Relaxed structures from a DFT study of Mg on Ga's site at the perfect screw dislocation in GaAs (F-43m)

They can include metastable forms and reference structures, such as a clean host or a free molecule. Learned potentials proposed many of the starting structures, and made any amorphous part.

The defect in the dipole's cell (As288Ga287Mg, charge +1), relaxed in r2SCAN:
576
Lattice="21.2493 -19.6576 2.0034 20.655 19.6576 -2.0062 0 0 16.0337" pbc="T T T"
Ga 30.108 10.24 -0.992
As 27.776 9.473 -0.775
Ga 13.838 6.885 -0.67
As 13.844 9.34 -0.738
As 25.462 6.192 -0.575
Ga 16.155 10.179 -0.592
Ga 23.122 10.264 -0.578
As 16.152 12.636 -0.554
Ga 25.43 13.56 -0.608
As 18.51 6.125 -0.503
Ga 20.818 6.969 -0.491
As 20.81 9.423 -0.532
As 23.115 12.72 -0.514
Ga 18.461 13.478 -0.472
Ga 18.537 3.674 -0.357
As 18.437 15.931 -0.324
Ga 20.739 16.786 -0.299
Ga 16.427 0.381 -0.04
Ga 23.252 0.442 -0.032
Ga 40.731 0.404 0.024
As 20.665 19.234 -0.036
Ga 5.793 0.483 0.11
As 25.717 -3.646 0.419
Ga 14.123 -2.953 0.383
As 5.69 2.922 0.384
Ga 35.984 3.618 0.408
Ga 28.052 -2.847 0.532
As 33.657 2.767 0.571
Ga 8.005 3.692 0.622
As 11.854 -3.881 0.69
As 8.01 6.158 0.739
Ga 11.813 -6.295 0.764
As 30.398 -6.945 0.864
Ga 31.295 6.959 0.877
As 10.335 9.396 0.994
As 31.293 9.415 0.959
As 9.461 -6.966 1.107
Ga 10.33 6.934 1.07
Ga 32.7 -6.128 1.215
As 28.949 6.239 1.172
Ga 12.665 10.171 1.214
As 32.666 -3.627 1.324
As 12.727 2.783 1.334
Ga 28.901 3.813 1.279
Ga 26.61 10.293 1.27
As 26.615 12.75 1.35
As 15.018 6.089 1.379
Ga 24.293 7.007 1.439
As 17.324 9.38 1.428
As 24.294 9.461 1.41
Ga 14.977 13.455 1.434
Ga 7.043 -2.767 1.521
Ga 15.03 3.632 1.524
As 21.986 6.161 1.521
Ga 17.33 6.924 1.478
Ga 19.635 10.22 1.473
As 19.625 12.674 1.525
Ga 21.934 13.517 1.516
As 4.741 -3.639 1.576
Ga 35.013 -2.916 1.59
As 26.63 2.93 1.578
As 10.714 -0.569 1.659
As 19.707 2.852 1.683
Ga 22.005 3.707 1.664
As 21.9 15.969 1.675
As 34.858 -0.472 1.92
Ga 12.947 0.368 1.92
As 17.501 -0.453 2.029
As 24.411 -0.385 2.015
Ga 2.288 0.44 1.999
Ga 19.79 0.406 1.977
Ga 37.201 0.379 2.008
Ga 26.69 0.5 2.023
As 6.961 -0.333 2.092
As 20.01 -16.804 2.283
Ga 22.314 -15.952 2.302
As 22.205 -3.686 2.302
Ga 17.57 -2.903 2.28
As 22.286 -13.499 2.441
As 19.925 -6.984 2.445
As 15.27 -3.75 2.404
Ga 24.508 -2.835 2.358
As 37.166 2.82 2.366
Ga 4.536 3.729 2.405
Ga 17.632 -12.738 2.48
Ga 24.598 -12.664 2.519
As 17.622 -10.28 2.536
Ga 19.937 -9.441 2.491
Ga 15.281 -6.203 2.536
Ga 22.235 -6.142 2.456
As 15.313 -13.576 2.571
As 24.593 -10.206 2.553
As 26.908 -6.908 2.628
Ga 10.613 -2.913 2.609
Ga 12.97 -9.472 2.746
Ga 26.907 -9.366 2.691
As 29.255 -3.622 2.686
As 9.177 3.011 2.724
Ga 32.438 3.665 2.732
As 12.97 -7.025 2.765
Ga 29.238 -6.102 2.817
As 32.491 6.121 2.806
Ga 30.114 10.252 3.019
Ga 9.079 0.606 3.068
As 30.139 2.905 3.111
As 11.523 6.104 3.142
As 33.917 -7.032 3.202
Ga 8.29 -6.097 3.177
Ga 11.525 3.637 3.234
Ga 27.77 7.029 3.221
As 27.781 9.478 3.24
Ga 13.841 6.914 3.339
As 13.832 9.376 3.27
As 8.316 -3.629 3.356
Ga 31.548 -2.886 3.43
As 25.461 6.2 3.436
Ga 16.15 10.19 3.413
Ga 23.117 10.259 3.432
As 16.143 12.647 3.449
Ga 25.425 13.552 3.397
As 18.501 6.114 3.505
Ga 20.81 6.961 3.517
As 20.805 9.416 3.475
As 23.111 12.713 3.493
Ga 18.455 13.486 3.535
As 36.212 -3.746 3.571
Ga 3.546 -2.833 3.64
As 16.216 2.81 3.588
Ga 25.459 3.75 3.582
Ga 38.517 -2.902 3.695
As 23.168 2.891 3.689
Ga 18.524 3.659 3.651
As 18.426 15.941 3.683
Ga 20.729 16.793 3.712
As 38.457 -0.45 3.94
As 3.391 -0.395 3.984
As 20.955 -0.424 4.001
Ga 16.263 0.372 3.972
Ga 23.229 0.441 3.97
Ga 40.752 0.405 3.992
As 20.643 19.242 3.984
As 13.937 -0.483 4.071
As 27.818 -0.398 4.055
Ga 5.658 0.438 4.071
Ga 33.888 0.364 4.097
As 23.482 -16.77 4.282
Ga 18.828 -15.997 4.315
As 18.736 -3.726 4.299
Ga 21.033 -2.873 4.274
Ga 18.762 -6.179 4.443
As 25.663 -3.676 4.429
Ga 14.079 -2.926 4.389
As 5.712 2.905 4.393
Ga 35.997 3.644 4.434
As 18.8 -13.542 4.464
As 25.762 -13.476 4.53
Ga 21.113 -12.701 4.453
As 21.1 -10.246 4.498
Ga 23.413 -9.412 4.54
As 16.454 -7.017 4.525
As 23.396 -6.957 4.488
Ga 27.952 -2.814 4.535
As 31.681 -0.574 4.511
Ga 14.158 -12.749 4.622
Ga 16.462 -9.469 4.557
Ga 25.707 -6.127 4.588
As 33.693 2.792 4.594
Ga 28.076 -12.661 4.705
As 14.151 -10.301 4.699
As 28.075 -10.209 4.716
As 11.745 -3.661 4.676
Ga 7.999 3.829 4.683
Ga 11.76 -6.144 4.765
Mg 29.768 1.031 4.821
As 7.989 6.25 4.763
Ga 30.402 -9.436 4.949
As 30.412 -6.98 4.875
Ga 31.308 6.957 4.874
As 10.34 9.404 5.006
As 31.294 9.412 4.967
As 9.452 -6.944 5.124
Ga 10.335 6.946 5.078
Ga 32.768 -6.319 5.21
Ga 28.938 3.829 5.168
As 28.96 6.248 5.201
As 32.814 -3.906 5.302
Ga 12.669 10.167 5.261
Ga 26.6 10.291 5.279
As 12.721 2.733 5.372
As 15.011 6.071 5.382
Ga 24.287 7.005 5.448
As 17.321 9.376 5.431
As 24.287 9.457 5.421
As 26.6 12.742 5.362
Ga 7.062 -2.81 5.496
Ga 15.027 3.607 5.54
As 21.981 6.16 5.529
Ga 17.324 6.917 5.485
Ga 19.634 10.22 5.479
As 19.627 12.677 5.528
Ga 14.985 13.439 5.458
Ga 21.939 13.523 5.521
As 4.747 -3.654 5.578
Ga 35.078 -2.952 5.603
As 26.647 2.912 5.569
Ga 9.043 0.553 5.673
As 19.701 2.852 5.69
Ga 21.997 3.707 5.672
As 21.911 15.978 5.676
As 35.174 -0.5 5.944
Ga 26.571 0.434 5.917
As 17.498 -0.461 5.976
As 6.834 -0.391 6.022
As 24.312 -0.4 6.048
Ga 2.283 0.44 6.042
Ga 19.778 0.404 5.954
Ga 37.408 0.386 6.018
Ga 12.852 0.328 6.135
As 20.007 -16.807 6.284
Ga 22.311 -15.96 6.304
As 22.187 -3.695 6.322
Ga 17.559 -2.908 6.275
As 22.286 -13.506 6.447
As 15.261 -3.759 6.385
Ga 24.485 -2.844 6.371
As 37.201 2.818 6.371
Ga 4.533 3.726 6.387
Ga 17.635 -12.73 6.494
Ga 24.598 -12.669 6.528
Ga 19.935 -9.441 6.504
As 19.919 -6.987 6.461
Ga 15.279 -6.211 6.531
Ga 22.228 -6.149 6.47
As 15.321 -13.561 6.594
As 17.622 -10.276 6.55
As 24.586 -10.216 6.56
As 26.894 -6.946 6.627
As 29.225 -3.688 6.639
Ga 12.967 -9.474 6.72
Ga 26.904 -9.402 6.694
As 12.961 -7.022 6.713
As 9.172 2.865 6.657
Ga 32.446 3.61 6.707
Ga 29.217 -6.143 6.809
Ga 10.611 -3.015 6.823
As 32.46 6.082 6.816
As 31.761 -0.704 7.029
Ga 30.107 10.239 7.028
As 10.698 -0.591 7.084
As 11.508 6.096 7.147
Ga 8.268 -6.106 7.198
Ga 31.579 -3.117 7.222
As 30.117 2.779 7.153
Ga 11.48 3.634 7.21
Ga 27.754 7.036 7.233
As 27.773 9.477 7.245
As 33.921 -7.041 7.279
Ga 13.84 6.881 7.348
As 13.845 9.334 7.281
As 8.273 -3.651 7.396
As 25.455 6.186 7.44
Ga 16.156 10.174 7.425
Ga 23.118 10.268 7.441
Ga 25.427 13.564 7.411
As 18.507 6.125 7.514
Ga 20.814 6.97 7.526
As 20.806 9.425 7.485
As 16.156 12.63 7.463
As 23.112 12.723 7.504
Ga 18.463 13.475 7.545
As 36.225 -3.765 7.608
Ga 3.56 -2.822 7.643
As 16.238 2.816 7.606
Ga 25.472 3.731 7.574
Ga 38.524 -2.908 7.72
As 23.166 2.89 7.694
Ga 18.533 3.673 7.662
As 18.442 15.93 7.694
Ga 20.742 16.786 7.719
Ga 33.876 0.317 7.894
As 38.478 -0.459 8.013
As 3.487 -0.38 7.998
As 20.892 -0.423 8.022
As 27.768 -0.414 7.978
Ga 16.428 0.381 7.977
Ga 23.167 0.445 7.999
Ga 40.754 0.406 8.036
As 20.671 19.235 7.985
As 14.188 -0.505 8.06
Ga 5.792 0.482 8.126
As 23.476 -16.768 8.293
Ga 18.845 -15.984 8.327
As 18.712 -3.725 8.308
Ga 21.009 -2.873 8.285
Ga 30.017 0.461 8.337
As 25.686 -3.671 8.427
Ga 14.123 -2.954 8.4
As 5.689 2.921 8.4
Ga 35.984 3.614 8.426
As 18.813 -13.534 8.472
As 25.765 -13.477 8.541
Ga 21.122 -12.696 8.46
As 21.107 -10.243 8.506
Ga 23.419 -9.409 8.55
As 16.435 -7.018 8.537
As 23.405 -6.954 8.495
Ga 18.746 -6.18 8.453
Ga 27.998 -2.831 8.52
Ga 14.13 -12.752 8.634
Ga 16.445 -9.474 8.568
Ga 25.719 -6.125 8.588
As 33.671 2.734 8.577
Ga 8.005 3.69 8.639
Ga 28.072 -12.641 8.75
As 14.122 -10.289 8.708
As 28.076 -10.193 8.743
As 11.854 -3.882 8.707
Ga 11.812 -6.296 8.782
As 8.01 6.155 8.757
As 30.408 -6.968 8.88
Ga 31.29 6.946 8.879
Ga 30.41 -9.431 8.963
As 10.337 9.389 9.015
As 31.29 9.404 8.976
As 9.46 -6.966 9.125
Ga 10.33 6.929 9.09
Ga 32.727 -6.203 9.242
Ga 28.927 3.769 9.204
As 28.95 6.207 9.17
Ga 12.671 10.15 9.244
As 32.729 -3.731 9.343
Ga 26.607 10.297 9.286
As 12.727 2.782 9.353
As 15.017 6.088 9.399
As 17.323 9.378 9.448
As 24.292 9.461 9.427
As 26.613 12.752 9.367
Ga 7.041 -2.766 9.539
Ga 15.029 3.631 9.544
As 21.982 6.163 9.539
Ga 17.33 6.922 9.496
Ga 24.29 7.006 9.452
Ga 19.634 10.219 9.492
As 19.624 12.674 9.545
Ga 14.986 13.438 9.457
Ga 21.933 13.518 9.536
As 4.739 -3.636 9.594
Ga 35.051 -2.948 9.609
As 26.644 2.889 9.569
As 10.714 -0.568 9.676
As 19.705 2.853 9.703
Ga 22.003 3.71 9.68
As 21.899 15.969 9.696
As 34.958 -0.497 9.927
Ga 12.948 0.368 9.939
Ga 26.614 0.427 9.935
As 24.343 -0.401 10.023
Ga 2.292 0.44 10.018
Ga 19.773 0.407 10.014
Ga 37.268 0.376 10.019
As 17.489 -0.455 10.056
As 6.959 -0.333 10.11
As 20.016 -16.803 10.297
Ga 22.318 -15.95 10.318
As 22.189 -3.696 10.319
Ga 17.566 -2.906 10.302
As 15.266 -3.754 10.423
Ga 24.487 -2.844 10.362
As 37.182 2.818 10.377
Ga 4.538 3.73 10.423
As 22.288 -13.498 10.458
Ga 17.631 -12.74 10.497
Ga 24.599 -12.664 10.536
Ga 19.934 -9.445 10.508
As 19.919 -6.989 10.463
Ga 22.229 -6.149 10.472
As 15.313 -13.581 10.589
As 17.62 -10.284 10.553
As 24.593 -10.206 10.569
As 26.909 -6.913 10.637
Ga 15.278 -6.207 10.554
Ga 10.613 -2.913 10.626
Ga 26.907 -9.37 10.706
As 29.266 -3.64 10.653
As 9.177 3.01 10.742
Ga 32.49 3.651 10.699
Ga 12.965 -9.479 10.761
As 12.967 -7.03 10.783
Ga 29.24 -6.114 10.821
As 32.483 6.111 10.817
Ga 30.03 0.608 10.918
Ga 30.113 10.25 11.03
Ga 9.078 0.605 11.085
As 33.929 -7.059 11.241
Ga 8.289 -6.096 11.193
As 30.134 3.018 11.178
As 11.523 6.104 11.162
Ga 27.774 7.016 11.221
As 27.783 9.468 11.246
Ga 11.525 3.636 11.253
As 13.833 9.371 11.301
As 8.315 -3.628 11.372
Ga 31.576 -2.968 11.372
As 25.464 6.192 11.443
Ga 13.841 6.911 11.364
Ga 16.152 10.186 11.436
Ga 23.117 10.258 11.449
Ga 25.425 13.553 11.415
As 18.501 6.115 11.524
Ga 20.809 6.962 11.535
As 20.805 9.417 11.494
As 16.145 12.643 11.477
As 23.112 12.712 11.511
As 36.228 -3.764 11.599
As 16.217 2.809 11.608
Ga 25.473 3.74 11.557
Ga 18.455 13.484 11.558
Ga 38.528 -2.908 11.718
Ga 3.545 -2.832 11.66
As 23.178 2.891 11.701
Ga 18.524 3.66 11.671
As 18.425 15.939 11.71
Ga 20.727 16.793 11.735
As 27.928 -0.332 11.935
As 38.472 -0.455 11.971
As 3.39 -0.394 12.006
As 20.963 -0.422 12.031
Ga 16.259 0.372 11.999
Ga 23.239 0.445 12
Ga 33.966 0.377 12.041
Ga 40.762 0.405 12.019
As 20.64 19.241 12.013
As 13.934 -0.483 12.093
Ga 5.657 0.439 12.091
As 31.739 -0.591 12.221
As 23.484 -16.77 12.3
Ga 18.839 -15.992 12.331
As 18.739 -3.725 12.319
Ga 21.038 -2.872 12.296
As 25.692 -3.642 12.426
Ga 14.078 -2.927 12.408
As 5.712 2.907 12.411
Ga 36.015 3.646 12.443
As 18.806 -13.538 12.48
As 25.763 -13.475 12.547
Ga 21.119 -12.694 12.47
As 21.107 -10.238 12.514
As 16.454 -7.018 12.543
As 23.411 -6.942 12.501
Ga 18.763 -6.178 12.461
Ga 27.993 -2.777 12.487
Ga 14.154 -12.754 12.637
Ga 16.461 -9.471 12.574
Ga 23.422 -9.4 12.556
Ga 25.727 -6.105 12.595
As 33.708 2.792 12.591
Ga 28.077 -12.659 12.722
As 14.148 -10.305 12.715
As 28.076 -10.206 12.733
As 11.744 -3.662 12.693
Ga 7.999 3.831 12.7
Ga 11.759 -6.146 12.781
As 7.989 6.253 12.78
As 30.411 -6.977 12.887
Ga 31.295 6.959 12.883
Ga 30.403 -9.434 12.966
As 10.338 9.411 13.024
As 31.292 9.414 12.979
As 9.451 -6.946 13.139
Ga 10.334 6.951 13.096
Ga 32.763 -6.315 13.231
Ga 28.916 3.797 13.222
As 28.954 6.231 13.196
As 32.804 -3.895 13.314
Ga 12.663 10.182 13.283
Ga 26.605 10.283 13.289
As 12.721 2.732 13.39
As 15.013 6.07 13.403
As 24.291 9.451 13.435
As 26.602 12.736 13.376
Ga 7.062 -2.81 13.513
As 21.985 6.159 13.545
Ga 17.325 6.917 13.505
Ga 24.293 6.998 13.46
As 17.323 9.376 13.452
Ga 19.635 10.219 13.498
As 19.629 12.676 13.548
Ga 14.977 13.446 13.478
Ga 21.941 13.521 13.539
As 4.747 -3.654 13.596
Ga 35.076 -2.964 13.616
As 26.64 2.943 13.582
Ga 15.027 3.607 13.56
Ga 9.043 0.553 13.69
As 19.708 2.852 13.707
Ga 22.006 3.707 13.683
As 21.912 15.976 13.695
Ga 26.715 0.504 13.893
As 17.506 -0.458 13.999
As 35.146 -0.504 13.952
As 6.834 -0.39 14.04
As 24.436 -0.382 14.03
Ga 19.79 0.404 13.982
Ga 37.394 0.382 14.037
Ga 2.281 0.44 14.065
Ga 12.849 0.328 14.154
As 20.012 -16.805 14.302
Ga 22.315 -15.957 14.322
As 22.218 -3.678 14.336
Ga 17.563 -2.905 14.294
As 15.264 -3.757 14.403
Ga 24.526 -2.83 14.383
As 37.201 2.817 14.387
Ga 4.533 3.729 14.404
As 22.289 -13.503 14.464
Ga 17.641 -12.725 14.508
Ga 24.6 -12.664 14.545
Ga 19.942 -9.433 14.52
As 19.932 -6.977 14.476
Ga 15.28 -6.209 14.548
Ga 22.244 -6.135 14.484
As 15.325 -13.558 14.607
As 17.628 -10.27 14.566
As 24.589 -10.209 14.577
As 26.897 -6.933 14.64
As 29.21 -3.668 14.629
Ga 12.966 -9.472 14.734
Ga 26.907 -9.392 14.709
As 12.962 -7.021 14.729
As 9.172 2.866 14.673
Ga 32.512 3.667 14.703
Ga 29.218 -6.132 14.82
Ga 10.61 -3.016 14.839
As 31.705 -0.613 14.754
As 32.47 6.124 14.828
As 10.696 -0.592 15.102
Ga 8.268 -6.108 15.213
Ga 31.534 -3.04 15.185
As 30.124 3.049 15.21
Ga 11.48 3.636 15.227
As 11.508 6.098 15.163
Ga 27.765 7.031 15.241
As 33.907 -7.019 15.306
As 8.272 -3.652 15.412
Ga 29.803 0.697 15.401
As 36.207 -3.756 15.635
As 16.241 2.816 15.622
Ga 25.463 3.742 15.596
Ga 38.509 -2.905 15.741
Ga 3.561 -2.823 15.66
As 23.171 2.889 15.709
Ga 33.83 0.379 15.869
As 38.445 -0.458 16.043
As 3.489 -0.38 16.017
As 20.952 -0.415 16.029
As 14.188 -0.504 16.075
As 27.8 -0.392 16.061
As 23.476 -16.767 16.312
Ga 18.847 -15.983 16.343
As 18.728 -3.716 16.322
Ga 21.03 -2.865 16.299
As 18.814 -13.532 16.488
Ga 21.125 -12.692 16.476
As 21.112 -10.237 16.522
As 23.417 -6.942 16.513
Ga 18.756 -6.171 16.468
As 25.766 -13.473 16.558
Ga 14.145 -12.732 16.648
Ga 16.453 -9.464 16.584
Ga 23.426 -9.399 16.567
As 16.443 -7.009 16.552
Ga 25.733 -6.109 16.609
As 14.13 -10.273 16.723
Ga 28.073 -12.635 16.766
As 28.076 -10.184 16.759
Ga 30.408 -9.415 16.98
